Relaxed crystal structures

CsBa2Cr2F11 (I4/mmm), relaxed in r2SCAN:
{"group": "I4/mmm", "cell": {"a": 6.018, "c": 15.17}, "sites": [["Cs", "2a", 0, 0, 0], ["Ba", "4d", 0, 0.5, 0.25], ["Cr", "4e", 0, 0, 0.3739], ["F", "2b", 0, 0, 0.5], ["F", "4e", 0, 0, 0.2487], ["F", "16m", 0.2237, 0.2237, 0.3657]]}

CsCr5Te4Se4 (C2/m), relaxed in r2SCAN:
{"group": "C2/m", "cell": {"a": 20.103, "b": 3.846, "c": 9.586, "beta": 104.7}, "sites": [["Cs", "2a", 0, 0, 0], ["Cr", "2d", 0, 0.5, 0.5], ["Cr", "4i", 0.8444, 0, 0.5162], ["Cr", "4i", 0.7928, 0, 0.1535], ["Se", "4i", 0.3248, 0, 0.011], ["Te", "4i", 0.926, 0, 0.33], ["Te", "4i", 0.258, 0, 0.3375], ["Se", "4i", 0.4125, 0, 0.6519]]}

CsCr5Te2Se6 (C2/m), relaxed in r2SCAN:
{"group": "C2/m", "cell": {"a": 19.475, "b": 3.803, "c": 9.618, "beta": 108.34}, "sites": [["Cs", "2a", 0, 0, 0], ["Cr", "2d", 0, 0.5, 0.5], ["Cr", "4i", 0.8475, 0, 0.5204], ["Cr", "4i", 0.7964, 0, 0.1605], ["Se", "4i", 0.3283, 0, 0.0204], ["Se", "4i", 0.9232, 0, 0.354], ["Te", "4i", 0.2555, 0, 0.335], ["Se", "4i", 0.42, 0, 0.6631]]}

CsCr5Te3Se5 (Cm), relaxed in r2SCAN:
{"group": "Cm", "cell": {"a": 19.804, "b": 3.832, "c": 9.551, "beta": 106.3}, "sites": [["Cs", "2a", 0, 0, 0], ["Cr", "2a", 0.5023, 0, 0.5148], ["Cr", "2a", 0.8432, 0, 0.5284], ["Cr", "2a", 0.1513, 0, 0.4911], ["Cr", "2a", 0.7875, 0, 0.1608], ["Cr", "2a", 0.1978, 0, 0.847], ["Se", "2a", 0.3188, 0, 0.0186], ["Se", "2a", 0.6665, 0, 0.9899], ["Te", "2a", 0.9242, 0, 0.3434], ["Se", "2a", 0.0743, 0, 0.6602], ["Te", "2a", 0.2541, 0, 0.3464], ["Te", "2a", 0.7396, 0, 0.6731], ["Se", "2a", 0.4145, 0, 0.666], ["Se", "2a", 0.5833, 0, 0.3501]]}

CsCr5Te2Se6 (C2/m), relaxed in PBE:
{"group": "C2/m", "cell": {"a": 19.531, "b": 3.816, "c": 9.601, "beta": 108.5}, "sites": [["Cs", "2a", 0, 0, 0], ["Cr", "2d", 0, 0.5, 0.5], ["Cr", "4i", 0.8474, 0, 0.5198], ["Cr", "4i", 0.7965, 0, 0.1617], ["Se", "4i", 0.3276, 0, 0.0216], ["Se", "4i", 0.9233, 0, 0.354], ["Te", "4i", 0.2552, 0, 0.3355], ["Se", "4i", 0.4195, 0, 0.6619]]}

CsCr5Te2S6 (C2/m), relaxed in PBE:
{"group": "C2/m", "cell": {"a": 18.444, "b": 3.646, "c": 9.412, "beta": 110.77}, "sites": [["Cs", "2a", 0, 0, 0], ["Cr", "2d", 0, 0.5, 0.5], ["Cr", "4i", 0.8569, 0, 0.5211], ["Cr", "4i", 0.7949, 0, 0.1469], ["S", "4i", 0.3323, 0, 0.0273], ["S", "4i", 0.9225, 0, 0.3523], ["Te", "4i", 0.2513, 0, 0.3297], ["S", "4i", 0.4259, 0, 0.663]]}

CsCr5Te4S4 (C2/m), relaxed in PBE:
{"group": "C2/m", "cell": {"a": 19.148, "b": 3.775, "c": 9.682, "beta": 110.33}, "sites": [["Cs", "2a", 0, 0, 0], ["Cr", "2d", 0, 0.5, 0.5], ["Cr", "4i", 0.8555, 0, 0.5158], ["Cr", "4i", 0.8023, 0, 0.1894], ["Te", "4i", 0.3336, 0, 0.0238], ["S", "4i", 0.9267, 0, 0.3631], ["Te", "4i", 0.2527, 0, 0.3432], ["S", "4i", 0.4229, 0, 0.6516]]}

CsCr5Te6Se2 (C2/m), relaxed in PBE:
{"group": "C2/m", "cell": {"a": 20.161, "b": 3.971, "c": 9.793, "beta": 108.74}, "sites": [["Cs", "2a", 0, 0, 0], ["Cr", "2d", 0, 0.5, 0.5], ["Cr", "4i", 0.8404, 0, 0.5025], ["Cr", "4i", 0.7982, 0, 0.1844], ["Te", "4i", 0.3293, 0, 0.026], ["Se", "4i", 0.9248, 0, 0.3634], ["Te", "4i", 0.2528, 0, 0.337], ["Te", "4i", 0.4157, 0, 0.6672]]}

CsCr5Te2S6 (C2/m), relaxed in r2SCAN:
{"group": "C2/m", "cell": {"a": 18.836, "b": 3.673, "c": 9.596, "beta": 111.8}, "sites": [["Cs", "2a", 0, 0, 0], ["Cr", "2d", 0, 0.5, 0.5], ["Cr", "4i", 0.8519, 0, 0.5232], ["Cr", "4i", 0.7965, 0, 0.1574], ["S", "4i", 0.328, 0, 0.0321], ["S", "4i", 0.9204, 0, 0.3629], ["Te", "4i", 0.2499, 0, 0.3278], ["S", "4i", 0.4262, 0, 0.6581]]}
